Relaxed structures from a DFT study of these cases:
- rutile TiO2 with 2 Ga for Ti and 1 Mo for Ti in 8 formula units; lowest arrangement found, stress-free
- anatase TiO2 with 2 Ga for Ti and 1 Mo for Ti in 8 formula units; lowest arrangement found, stress-free
- α-PbO2-type TiO2 with 2 Ga for Ti and 1 Mo for Ti in 8 formula units; lowest arrangement found, stress-free

They can include metastable forms, forms that only their symmetry keeps from distorting, and reference structures, such as a clean host or a free molecule. Many lattices were held, and may come from another functional. Learned potentials proposed many of the starting structures, and made any amorphous part.

A crystal, started in the rutile structure (Ga2MoTi5O16), loosely relaxed in PBEsol with the lattice free:
{"group": "Imm2", "cell": {"a": 6.417, "b": 11.856, "c": 6.61}, "sites": [["Ga", "4d", 0, 0.2414, 0.4912], ["Mo", "2b", 0, 0.5, 0.5417], ["O", "4c", 0.1936, 0.5, 0.0082], ["O", "4c", 0.2037, 0, 0.0008], ["O", "4d", 0, 0.1196, 0.2967], ["O", "4d", 0, 0.1236, 0.6992], ["O", "4d", 0, 0.3769, 0.3151], ["O", "4d", 0, 0.3789, 0.701], ["O", "8e", 0.1946, 0.2516, 0.0032], ["Ti", "2a", 0, 0, 0.4721], ["Ti", "4d", 0, 0.1324, 0.9757], ["Ti", "4d", 0, 0.3759, 0.0389]]}

A crystal, started in the rutile structure (Ga2MoTi5O16), loosely relaxed in PBEsol with the lattice free:
{"group": "Cm", "cell": {"a": 13.547, "b": 6.429, "c": 6.589, "beta": 118.92}, "sites": [["Ga", "2a", 0.1229, 0.5, 0.1109], ["Ga", "2a", 0.4949, 0.5, 0.9825], ["Mo", "2a", 0.2532, 0, 0.2839], ["O", "2a", 0.1226, 0.5, 0.8099], ["O", "2a", 0.1259, 0.5, 0.4251], ["O", "2a", 0.1272, 0, 0.9314], ["O", "2a", 0.1296, 0, 0.32], ["O", "2a", 0.3682, 0.5, 0.659], ["O", "2a", 0.3699, 0.5, 0.0658], ["O", "2a", 0.3706, 0, 0.1814], ["O", "2a", 0.3714, 0, 0.5704], ["O", "4b", 0.2493, 0.1944, 0.7497], ["O", "4b", 0.2498, 0.2966, 0.2459], ["O", "4b", 0.4959, 0.1988, 0.9958], ["O", "4b", 0.4995, 0.3048, 0.495], ["Ti", "2a", 0.0155, 0.5, 0.5037], ["Ti", "2a", 0.1306, 0, 0.6595], ["Ti", "2a", 0.2575, 0.5, 0.7502], ["Ti", "2a", 0.381, 0, 0.9065], ["Ti", "2a", 0.382, 0.5, 0.3697]]}

A crystal, started in the rutile structure (2 Ga, 1 Mo, 16 O and 5 Ti atoms), loosely relaxed in PBEsol with the lattice free:
24
Lattice="4.5706 4.562 -0.0013 4.657 -4.6483 -0.0008 -4.6123 0.0434 -5.91" pbc="T T T"
O 1.443 -3.106 -5.866
O -1.359 -1.27 -5.853
O 3.247 -1.303 -5.909
O 1.391 1.48 -5.9
Ti 0.067 -0.051 -5.811
Ti 2.531 -2.199 -4.499
O 0.942 -0.823 -4.408
O -0.873 1.013 -4.437
O 3.711 0.957 -4.359
Ti 2.087 2.396 -4.428
O 0.833 3.81 -4.382
O 1.422 -3.141 -2.958
O 3.242 -1.318 -2.96
O 1.388 1.488 -2.972
O 3.186 3.293 -2.98
Ti -0.058 0.034 -2.927
Mo 4.572 0.231 -2.924
O 3.788 -3.652 -1.463
O 0.924 -0.798 -1.467
O 5.482 -0.822 -1.52
O 3.699 0.969 -1.524
Ga 2.22 2.444 -1.498
Ga 2.396 -2.214 -1.435
Ti 0.11 0.141 -0.102

A crystal, started in the rutile structure (Ga2MoTi5O16), loosely relaxed in PBEsol with the lattice free:
{"group": "Cm", "cell": {"a": 13.555, "b": 6.429, "c": 6.591, "beta": 119.0}, "sites": [["Ga", "2a", 0.2349, 0, 0.2587], ["Ga", "2a", 0.3536, 0, 0.8769], ["Mo", "2a", 0.4774, 0.5, 0.9575], ["O", "2a", 0.1008, 0, 0.9222], ["O", "2a", 0.1015, 0.5, 0.8192], ["O", "2a", 0.1037, 0, 0.3107], ["O", "2a", 0.1048, 0.5, 0.4283], ["O", "2a", 0.3575, 0, 0.1787], ["O", "2a", 0.358, 0.5, 0.0614], ["O", "2a", 0.3584, 0.5, 0.6742], ["O", "2a", 0.3597, 0, 0.5803], ["O", "4b", 0.2271, 0.2002, 0.7446], ["O", "4b", 0.2309, 0.3061, 0.2466], ["O", "4b", 0.48, 0.3071, 0.4926], ["O", "4b", 0.4825, 0.2044, 0.0007], ["Ti", "2a", 0.1092, 0, 0.5926], ["Ti", "2a", 0.1137, 0.5, 0.1489], ["Ti", "2a", 0.2141, 0.5, 0.7481], ["Ti", "2a", 0.3598, 0.5, 0.3455], ["Ti", "2a", 0.4679, 0, 0.4884]]}

A crystal, started in the rutile structure (2 Ga, 1 Mo, 16 O and 5 Ti atoms), loosely relaxed in PBEsol with the lattice free:
24
Lattice="4.657 4.6535 0.0012 4.5603 -4.5569 -0.0056 -4.6057 -0.0527 -5.9093" pbc="T T T"
O 3.153 -1.414 -5.878
Ga 4.545 0.02 -5.848
Ti 2.182 -2.337 -4.559
O 0.875 -0.898 -4.406
O -0.901 0.877 -4.435
O 3.696 0.968 -4.407
O 0.982 3.673 -4.441
Ti 2.271 2.263 -4.349
Ti -0.125 0.042 -3.012
Ga 4.7 0.105 -2.996
O 1.432 -3.161 -2.899
O 3.214 -1.367 -2.901
O 1.41 1.391 -2.923
O 3.235 3.222 -2.933
O 3.658 -3.677 -1.487
Mo 2.342 -2.125 -1.521
O 0.917 -0.937 -1.467
O 5.523 -0.857 -1.468
Ti 2.402 2.28 -1.479
O 3.732 0.937 -1.442
O 3.198 -1.407 -0.065
Ti 4.78 0.073 -0.071
O 1.412 1.406 0.001
O 6.06 1.449 -0.035

A crystal, started in the rutile structure (Ga2MoTi5O16), relaxed in PBEsol with the lattice free:
{"group": "Imm2", "cell": {"a": 6.418, "b": 11.828, "c": 6.617}, "sites": [["Ga", "4d", 0, 0.1265, 0.9827], ["Mo", "2b", 0, 0.5, 0.524], ["O", "4c", 0.1931, 0.5, 0.9936], ["O", "4c", 0.2031, 0, 0.989], ["O", "4d", 0, 0.1228, 0.2942], ["O", "4d", 0, 0.1246, 0.6802], ["O", "4d", 0, 0.3774, 0.3014], ["O", "4d", 0, 0.379, 0.687], ["O", "8e", 0.198, 0.2522, 0.9908], ["Ti", "2a", 0, 0, 0.4964], ["Ti", "4d", 0, 0.2384, 0.4773], ["Ti", "4d", 0, 0.3737, 0.0206]]}

A crystal, started in the rutile structure (Ga2MoTi5O16), relaxed in r2SCAN+rVV10 with the lattice free:
{"group": "Imm2", "cell": {"a": 6.402, "b": 11.863, "c": 6.588}, "sites": [["Ga", "4d", 0, 0.1263, 0.9832], ["Mo", "2b", 0, 0.5, 0.5252], ["O", "4c", 0.1934, 0.5, 0.9934], ["O", "4c", 0.2032, 0, 0.9886], ["O", "4d", 0, 0.1228, 0.293], ["O", "4d", 0, 0.1246, 0.6812], ["O", "4d", 0, 0.3771, 0.3013], ["O", "4d", 0, 0.3789, 0.6875], ["O", "8e", 0.1978, 0.2518, 0.9909], ["Ti", "2a", 0, 0, 0.4973], ["Ti", "4d", 0, 0.2382, 0.4767], ["Ti", "4d", 0, 0.3734, 0.0197]]}

A crystal, started in the rutile structure (Ga2MoTi5O16), relaxed in LDA with the lattice free:
{"group": "Imm2", "cell": {"a": 6.376, "b": 11.73, "c": 6.524}, "sites": [["Ga", "4d", 0, 0.1262, 0.9847], ["Mo", "2b", 0, 0.5, 0.5203], ["O", "4c", 0.1935, 0.5, 0.9923], ["O", "4c", 0.2028, 0, 0.9904], ["O", "4d", 0, 0.1231, 0.2936], ["O", "4d", 0, 0.1245, 0.6823], ["O", "4d", 0, 0.3778, 0.6883], ["O", "4d", 0, 0.3783, 0.3009], ["O", "8e", 0.1984, 0.2518, 0.991], ["Ti", "2a", 0, 0, 0.4945], ["Ti", "4d", 0, 0.2393, 0.4805], ["Ti", "4d", 0, 0.3734, 0.0152]]}

A crystal, started in the columbite structure (2 Ga, 1 Mo, 16 O and 5 Ti atoms), loosely relaxed in PBEsol with the lattice free:
24
Lattice="0.0024 0.0032 4.884 4.5121 5.5019 0.0057 -4.5808 5.559 0.0013" pbc="T T T"
O -1.274 7.671 0.337
O -1.222 2.105 0.382
O -1.054 4.883 0.384
O 3.497 4.878 0.414
Ti -2.385 3.749 1.226
Ga 0.049 6.376 1.186
Ti -0.13 0.975 1.28
Ti 2.276 3.784 1.255
O -3.524 4.917 2.017
O 1.193 7.657 2.044
O 1.265 2.109 2.091
O 1.036 4.867 2.076
O -1.23 3.451 2.82
O -1.103 6.199 2.85
O 3.477 6.186 2.846
O -1.302 8.918 2.84
Ti -0.017 4.478 3.721
Mo -2.23 7.334 3.669
Ti 2.124 7.391 3.661
Ga -0.056 10.145 3.657
O 1.011 6.156 4.423
O 1.237 3.378 4.521
O -3.467 6.263 4.466
O 1.202 8.933 4.489

A crystal, started in the columbite structure (2 Ga, 1 Mo, 16 O and 5 Ti atoms), loosely relaxed in PBEsol with the lattice free:
24
Lattice="-0.0078 0.004 4.8833 4.5616 5.5495 -0.0028 -4.5296 5.5229 0.0117" pbc="T T T"
O -1.251 2.105 0.312
O -1.02 4.891 0.35
O 3.51 4.893 0.372
O -1.225 7.665 0.394
Ti 0.155 0.901 1.178
Ga -2.267 3.724 1.211
Ti 2.261 3.75 1.194
Ga -0.08 6.378 1.253
O 1.224 2.117 2.027
O -3.541 4.914 2.066
O 1.051 4.883 2.055
O 1.264 7.67 2.116
O -1.25 3.373 2.833
O 3.469 6.213 2.843
O -1.208 8.953 2.835
O -1.035 6.174 2.896
Mo 2.257 7.285 3.648
Ti -0.085 4.505 3.658
Ti -2.165 7.38 3.696
Ti 0.044 10.057 3.683
O 1.234 3.446 4.476
O -3.507 6.18 4.477
O 1.085 6.215 4.478
O 1.243 8.932 4.48

A crystal, started in the columbite structure (2 Ga, 1 Mo, 16 O and 5 Ti atoms), loosely relaxed in PBEsol with the lattice free:
24
Lattice="-0.0006 0.0092 4.8895 4.5211 5.5051 0.0098 -4.5673 5.5434 0.0108" pbc="T T T"
O -1.249 2.123 0.4
O -1.042 4.884 0.363
O 3.496 4.857 0.407
O -1.248 7.623 0.418
Ti 0.065 0.953 1.178
Ti -2.415 3.708 1.169
Ti -0.06 6.54 1.241
Ga 2.334 3.599 1.27
O 1.214 2.109 2.039
O -3.504 4.88 2.055
O 1.007 4.873 2.117
O 1.223 7.647 2.072
O -1.017 6.131 2.845
O -1.205 3.432 2.881
O 3.463 6.167 2.852
O -1.257 8.936 2.922
Mo -0.004 4.56 3.642
Ga -2.266 7.35 3.649
Ti 2.276 7.271 3.721
Ti -0.13 10.153 3.724
O 1.158 3.488 4.503
O -3.547 6.214 4.507
O 1.022 6.161 4.525
O 1.211 8.942 4.496

A crystal, started in the columbite structure (2 Ga, 1 Mo, 16 O and 5 Ti atoms), loosely relaxed in PBEsol with the lattice free:
24
Lattice="0.0058 -0.0073 4.8813 4.5151 5.5188 -0.0028 -4.5771 5.5702 -0.0134" pbc="T T T"
O -1.204 2.149 0.408
O -1.073 4.901 0.388
O 3.525 4.937 0.399
O -1.247 7.648 0.391
Mo -0.05 1.003 1.19
Ga 2.311 3.741 1.217
Ti -2.341 3.826 1.246
Ti -0.037 6.385 1.221
O 1.174 2.046 2.04
O 0.999 4.896 2.047
O 1.197 7.662 2.026
O -3.521 4.926 2.057
O 3.463 6.18 2.745
O -1.246 3.426 2.827
O -1.063 6.192 2.833
O -1.296 8.919 2.829
Ti 0.06 4.533 3.647
Ti 2.101 7.453 3.612
Ti -2.136 7.45 3.678
Ga -0.066 10.129 3.659
O 1.22 3.42 4.492
O -3.548 6.233 4.532
O 1.034 6.184 4.484
O 1.223 8.916 4.496

A crystal, started in the columbite structure (Ga2MoTi5O16), loosely relaxed in PBEsol with the lattice free:
{"group": "C2", "cell": {"a": 9.079, "b": 11.066, "c": 4.879, "beta": 90.08}, "sites": [["Ga", "4c", 0.241, 0.3325, 0.9927], ["Mo", "2b", 0, 0.9102, 0.5], ["O", "4c", 0.1109, 0.9447, 0.1828], ["O", "4c", 0.1135, 0.057, 0.6722], ["O", "4c", 0.114, 0.446, 0.1719], ["O", "4c", 0.1157, 0.5632, 0.6701], ["O", "4c", 0.1309, 0.8125, 0.6669], ["O", "4c", 0.1348, 0.1927, 0.1737], ["O", "4c", 0.136, 0.3087, 0.6559], ["O", "4c", 0.1361, 0.694, 0.1703], ["Ti", "2a", 0, 0.0948, 0], ["Ti", "2a", 0, 0.5798, 0], ["Ti", "2b", 0, 0.4121, 0.5], ["Ti", "4c", 0.2488, 0.6599, 0.4873]]}

A crystal, started in the columbite structure (Ga2MoTi5O16), relaxed in PBEsol with the lattice free:
{"group": "C2", "cell": {"a": 9.101, "b": 11.089, "c": 4.88, "beta": 90.31}, "sites": [["Ga", "2a", 0, 0.4226, 0], ["Ga", "2b", 0, 0.0864, 0.5], ["Mo", "2a", 0, 0.9071, 0], ["O", "4c", 0.1125, 0.9417, 0.3151], ["O", "4c", 0.1135, 0.0563, 0.8317], ["O", "4c", 0.1154, 0.4418, 0.3366], ["O", "4c", 0.1168, 0.5614, 0.828], ["O", "4c", 0.1303, 0.8108, 0.8328], ["O", "4c", 0.1356, 0.6909, 0.3279], ["O", "4c", 0.1372, 0.3079, 0.835], ["O", "4c", 0.1379, 0.1952, 0.3275], ["Ti", "2b", 0, 0.5907, 0.5], ["Ti", "4c", 0.229, 0.3307, 0.5099], ["Ti", "4c", 0.2444, 0.1587, 0.9959]]}

A crystal, started in the columbite structure (Ga2MoTi5O16), loosely relaxed in r2SCAN+rVV10 with the lattice free:
{"group": "C2", "cell": {"a": 9.088, "b": 11.076, "c": 4.88, "beta": 90.31}, "sites": [["Ga", "2a", 0, 0.4226, 0], ["Ga", "2b", 0, 0.0862, 0.5], ["Mo", "2a", 0, 0.9065, 0], ["O", "4c", 0.1126, 0.9423, 0.3147], ["O", "4c", 0.1137, 0.0562, 0.8304], ["O", "4c", 0.1157, 0.4422, 0.3354], ["O", "4c", 0.117, 0.5609, 0.8285], ["O", "4c", 0.1301, 0.8106, 0.832], ["O", "4c", 0.1353, 0.6915, 0.3273], ["O", "4c", 0.1364, 0.3079, 0.8352], ["O", "4c", 0.1372, 0.1951, 0.328], ["Ti", "2b", 0, 0.5905, 0.5], ["Ti", "4c", 0.2286, 0.331, 0.5107], ["Ti", "4c", 0.244, 0.1583, 0.9964]]}

A crystal, started in the columbite structure (Ga2MoTi5O16), loosely relaxed in LDA with the lattice free:
{"group": "C2", "cell": {"a": 9.023, "b": 10.972, "c": 4.843, "beta": 90.27}, "sites": [["Ga", "2a", 0, 0.4227, 0], ["Ga", "2b", 0, 0.0862, 0.5], ["Mo", "2a", 0, 0.9073, 0], ["O", "4c", 0.1129, 0.9416, 0.3165], ["O", "4c", 0.1133, 0.0557, 0.8318], ["O", "4c", 0.1153, 0.4424, 0.3362], ["O", "4c", 0.1168, 0.5612, 0.828], ["O", "4c", 0.1314, 0.8101, 0.8316], ["O", "4c", 0.1359, 0.6916, 0.3276], ["O", "4c", 0.1367, 0.3077, 0.8362], ["O", "4c", 0.1371, 0.195, 0.3283], ["Ti", "2b", 0, 0.5904, 0.5], ["Ti", "4c", 0.2296, 0.3308, 0.51], ["Ti", "4c", 0.2442, 0.1594, 0.9965]]}
